Relaxed point defects in Ti4GeSi3 (P21/m)

Each is one defect in a periodic cell, named by the atoms that it adds and removes. Nearby atoms may have rearranged, and its site needn't be the most stable one. Unless it was free, the lattice is the bulk crystal's, which may come from another functional.

Pd in place of one Ge atom (Ge11PdSi36Ti48), relaxed in r2SCAN:
96
Lattice="10.0357 0 -0.004 0 10.948 0 10.0258 21.896 13.1292" pbc="T T T"
Si 3.24 0.914 0.266
Si 8.248 0.914 0.295
Si 3.227 4.564 0.301
Si 8.243 4.564 0.294
Si 3.227 8.211 0.301
Si 8.243 8.212 0.294
Ti 5.649 4.562 1.116
Ti 10.666 4.566 1.106
Ti 5.648 8.213 1.116
Ti 10.666 8.21 1.106
Ti 5.653 11.862 1.113
Ti 10.669 11.862 1.109
Ti 3.181 6.387 2.105
Ti 8.201 6.388 2.101
Ti 3.184 10.045 2.102
Ti 8.203 10.037 2.101
Ti 3.184 13.679 2.102
Ti 8.203 13.686 2.101
Ge 5.782 6.388 2.974
Ge 10.803 6.388 2.97
Ge 5.789 10.038 2.977
Ge 10.807 10.037 2.968
Ge 5.789 13.686 2.977
Ge 10.807 13.687 2.968
Si 4.245 8.217 3.589
Si 9.264 8.212 3.587
Si 4.25 11.862 3.588
Si 9.267 11.862 3.591
Si 4.245 15.507 3.589
Si 9.264 15.512 3.588
Ti 6.879 8.208 4.482
Ti 11.894 8.212 4.477
Ti 6.884 11.862 4.482
Ti 11.903 11.862 4.476
Ti 6.879 15.516 4.482
Ti 11.894 15.512 4.477
Ti 4.366 10.045 5.421
Ti 9.39 10.034 5.414
Ti 4.366 13.679 5.421
Ti 9.39 13.69 5.414
Ti 4.365 17.336 5.409
Ti 9.38 17.336 5.416
Si 6.803 13.692 6.278
Si 11.819 13.682 6.281
Si 6.791 17.336 6.289
Si 11.812 17.336 6.277
Si 6.803 20.98 6.278
Si 11.82 20.989 6.281
Si 8.252 11.862 6.84
Si 8.246 15.513 6.845
Si 13.263 15.518 6.829
Si 8.246 19.159 6.845
Si 13.263 19.154 6.829
Si 13.267 11.862 6.877
Ti 10.679 15.511 7.702
Ti 15.69 15.507 7.711
Ti 10.679 19.16 7.702
Ti 15.69 19.164 7.711
Ti 10.676 22.81 7.704
Ti 15.721 22.81 7.665
Ti 8.162 17.336 8.648
Ti 13.186 17.336 8.636
Ti 13.164 20.945 8.639
Ti 8.16 20.983 8.645
Ti 8.16 24.637 8.645
Ti 13.164 24.674 8.639
Si 10.8 17.336 9.54
Si 15.813 17.336 9.543
Si 10.791 20.982 9.542
Si 10.791 24.637 9.542
Si 15.79 21.006 9.562
Si 15.79 24.614 9.562
Ge 9.265 22.81 10.149
Pd 14.335 22.809 10.086
Ge 9.256 19.159 10.158
Ge 14.283 19.155 10.152
Ge 9.256 26.461 10.158
Ge 14.283 26.465 10.152
Ti 11.871 19.161 11.03
Ti 16.878 19.16 11.034
Ti 11.877 22.81 11.014
Ti 16.923 22.81 11.04
Ti 11.871 26.458 11.03
Ti 16.877 26.46 11.034
Ti 9.401 20.986 12.028
Ti 14.426 20.964 12.03
Ti 9.401 24.634 12.028
Ti 14.427 24.656 12.031
Ti 9.401 28.284 12.029
Ti 14.422 28.284 12.024
Si 11.828 24.635 12.84
Si 16.848 24.635 12.839
Si 11.829 28.284 12.841
Si 16.842 28.284 12.843
Si 11.828 31.933 12.84
Si 16.848 31.933 12.839
